Relaxed surfaces of Lu2Ir3B6 (Cmmm)

Miller indices refer to the conventional cell with roughly a = 8.0 Å, b = 8.5 Å, c = 3.7 Å. A slab's termination, or an adsorbate's site, needn't be the most stable one. Unless it was free, the lattice is the bulk crystal's, which may come from another functional.

A (221) slab with C added as an adsorbate (24 B, 1 C, 12 Ir and 8 Lu atoms), relaxed in RPBE with the first 22 atoms held:
45
Lattice="5.9125 0 0 0.2967 9.55 0 0 0 23.2609" pbc="T T F"
B 3.992 2.644 6.64
B 5.626 2.677 6.603
B 1.343 7.374 6.746
Ir 4.737 4.634 6.898
Ir 3.374 6.895 6.933
Lu 5.117 9.542 6.93
Ir 2.067 9.334 6.974
Lu 1.713 4.464 7.094
B 5.777 6.671 7.231
B 0.981 1.828 7.301
B 2.759 1.814 7.409
B 3.822 5.548 8.677
B 5.676 5.581 8.695
B 0.868 0.703 8.787
Ir 4.783 7.592 9.121
Ir 3.113 0.355 9.219
Lu 4.824 2.859 9.226
Ir 1.787 2.698 9.29
Lu 1.752 7.443 9.392
B 5.384 0.048 9.613
B 0.908 4.748 9.718
B 2.731 4.725 9.779
B 5.598 8.448 11.037
B 3.777 8.478 10.983
B 0.83 3.599 11.131
Lu 4.766 5.753 11.429
Lu 1.375 0.797 11.526
Ir 4.418 0.954 11.456
Ir 3.12 3.3 11.531
Ir 1.748 5.63 11.642
B 5.348 2.952 11.946
B 0.827 7.636 12.071
B 2.684 7.65 12.062
B 3.462 1.873 13.334
B 5.256 1.831 13.416
B 0.761 6.564 13.519
Lu 4.769 8.79 13.655
Lu 1.383 3.589 13.79
Ir 4.402 3.82 13.844
Ir 3.039 6.297 13.91
Ir 1.773 8.612 13.854
B 0.595 0.996 14.136
B 2.237 1.023 14.11
B 5.324 5.9 14.246
C 4.209 5.316 15.111

A (221) slab with C added as an adsorbate (24 B, 1 C, 12 Ir and 8 Lu atoms), relaxed in RPBE with the first 22 atoms held:
45
Lattice="5.9125 0 0 0.2967 9.55 0 0 0 23.2609" pbc="T T F"
B 3.992 2.644 6.64
B 5.626 2.677 6.603
B 1.343 7.374 6.746
Ir 4.737 4.634 6.898
Ir 3.374 6.895 6.933
Lu 5.117 9.542 6.93
Ir 2.067 9.334 6.974
Lu 1.713 4.464 7.094
B 5.777 6.671 7.231
B 0.981 1.828 7.301
B 2.759 1.814 7.409
B 3.822 5.548 8.677
B 5.676 5.581 8.695
B 0.868 0.703 8.787
Ir 4.783 7.592 9.121
Ir 3.113 0.355 9.219
Lu 4.824 2.859 9.226
Ir 1.787 2.698 9.29
Lu 1.752 7.443 9.392
B 5.384 0.048 9.613
B 0.908 4.748 9.718
B 2.731 4.725 9.779
B 5.61 8.435 11.045
B 3.773 8.48 10.984
B 0.813 3.626 11.157
Lu 4.782 5.751 11.338
Lu 1.404 0.757 11.541
Ir 4.413 0.904 11.498
Ir 3.087 3.296 11.548
Ir 1.751 5.611 11.628
B 5.326 2.993 12.01
B 0.842 7.615 12.08
B 2.689 7.652 12.102
B 3.495 1.818 13.196
B 5.412 1.775 13.325
B 0.753 6.501 13.514
Lu 4.801 8.62 13.68
Lu 1.268 3.751 13.834
Ir 3.231 6.219 13.765
Ir 1.805 8.524 13.943
Ir 4.276 3.691 13.988
B 5.226 5.639 14.018
B 0.609 0.826 14.09
B 2.319 0.95 14.487
C 3.09 2.191 14.718

A (221) slab with CH3 added as an adsorbate (24 B, 1 C, 3 H, 12 Ir and 8 Lu atoms), relaxed in RPBE with the first 22 atoms held:
48
Lattice="5.9125 0 0 0.2967 9.55 0 0 0 23.2609" pbc="T T F"
B 3.992 2.644 6.64
B 5.626 2.677 6.603
B 1.343 7.374 6.746
Ir 4.737 4.634 6.898
Ir 3.374 6.895 6.933
Lu 5.117 9.542 6.93
Ir 2.067 9.334 6.974
Lu 1.713 4.464 7.094
B 5.777 6.671 7.231
B 0.981 1.828 7.301
B 2.759 1.814 7.409
B 3.822 5.548 8.677
B 5.676 5.581 8.695
B 0.868 0.703 8.787
Ir 4.783 7.592 9.121
Ir 3.113 0.355 9.219
Lu 4.824 2.859 9.226
Ir 1.787 2.698 9.29
Lu 1.752 7.443 9.392
B 5.384 0.048 9.613
B 0.908 4.748 9.718
B 2.731 4.725 9.779
B 3.786 8.483 10.98
B 5.615 8.456 11.034
B 0.838 3.598 11.154
Lu 4.753 5.755 11.372
Ir 4.418 0.946 11.478
Ir 3.098 3.295 11.545
Lu 1.38 0.785 11.552
Ir 1.728 5.614 11.634
B 5.359 2.933 11.987
B 0.838 7.629 12.053
B 2.713 7.65 12.1
B 3.356 1.848 13.323
B 5.183 1.827 13.434
B 0.749 6.556 13.507
Lu 4.845 8.753 13.675
Lu 1.399 3.726 13.838
Ir 4.443 3.875 13.792
Ir 3.168 6.326 13.812
Ir 1.821 8.586 13.841
B 5.204 5.807 14.031
B 2.089 1.067 14.121
B 0.435 1.024 14.514
H 4.759 0.053 16.011
C 5.754 0.565 15.99
H 5.558 1.482 16.572
H 0.818 9.49 16.588

A (221) slab with CH3 added as an adsorbate (24 B, 1 C, 3 H, 12 Ir and 8 Lu atoms), relaxed in RPBE with the first 22 atoms held:
48
Lattice="5.9125 0 0 0.2967 9.55 0 0 0 23.2609" pbc="T T F"
B 3.992 2.644 6.64
B 5.626 2.677 6.603
B 1.343 7.374 6.746
Ir 4.737 4.634 6.898
Ir 3.374 6.895 6.933
Lu 5.117 9.542 6.93
Ir 2.067 9.334 6.974
Lu 1.713 4.464 7.094
B 5.777 6.671 7.231
B 0.981 1.828 7.301
B 2.759 1.814 7.409
B 3.822 5.548 8.677
B 5.676 5.581 8.695
B 0.868 0.703 8.787
Ir 4.783 7.592 9.121
Ir 3.113 0.355 9.219
Lu 4.824 2.859 9.226
Ir 1.787 2.698 9.29
Lu 1.752 7.443 9.392
B 5.384 0.048 9.613
B 0.908 4.748 9.718
B 2.731 4.725 9.779
B 3.784 8.481 10.976
B 5.608 8.455 11.034
B 0.823 3.603 11.162
Lu 4.768 5.741 11.349
Lu 1.381 0.791 11.525
Ir 4.424 0.955 11.468
Ir 3.103 3.289 11.567
Ir 1.739 5.606 11.639
B 5.292 3.005 11.998
B 0.838 7.635 12.058
B 2.685 7.659 12.069
B 3.453 1.844 13.333
B 5.231 1.787 13.435
B 0.723 6.544 13.491
Lu 4.799 8.723 13.653
Ir 3.151 6.291 13.792
Lu 1.414 3.661 13.873
Ir 4.5 3.856 13.905
Ir 1.794 8.557 13.862
B 5.179 5.828 13.993
B 0.581 0.936 14.124
B 2.223 1.002 14.099
C 5.302 3.618 15.914
H 0.443 3.919 16.14
H 5.2 2.575 16.239
H 4.718 4.265 16.582

A (221) slab (24 B, 12 Ir and 8 Lu atoms), relaxed in RPBE with the first 22 atoms held:
44
Lattice="5.9125 0 0 0.2967 9.55 0 0 0 23.2609" pbc="T T F"
B 3.992 2.644 6.64
B 5.626 2.677 6.603
B 1.343 7.374 6.746
Ir 4.737 4.634 6.898
Ir 3.374 6.895 6.933
Lu 5.117 9.542 6.93
Ir 2.067 9.334 6.974
Lu 1.713 4.464 7.094
B 5.777 6.671 7.231
B 0.981 1.828 7.301
B 2.759 1.814 7.409
B 3.822 5.548 8.677
B 5.676 5.581 8.695
B 0.868 0.703 8.787
Ir 4.783 7.592 9.121
Ir 3.113 0.355 9.219
Lu 4.824 2.859 9.226
Ir 1.787 2.698 9.29
Lu 1.752 7.443 9.392
B 5.384 0.048 9.613
B 0.908 4.748 9.718
B 2.731 4.725 9.779
B 3.774 8.477 10.981
B 5.599 8.453 11.042
B 0.826 3.602 11.148
Lu 4.755 5.758 11.369
Lu 1.383 0.791 11.533
Ir 4.421 0.954 11.47
Ir 3.098 3.298 11.541
Ir 1.725 5.61 11.641
B 5.343 2.947 11.975
B 0.829 7.623 12.067
B 2.685 7.651 12.085
B 3.445 1.838 13.351
B 5.225 1.823 13.461
B 0.726 6.533 13.528
Lu 4.784 8.744 13.666
Lu 1.387 3.659 13.83
Ir 4.435 3.866 13.789
Ir 3.134 6.308 13.829
Ir 1.763 8.568 13.864
B 5.166 5.818 14.017
B 2.215 1.006 14.117
B 0.578 0.969 14.159
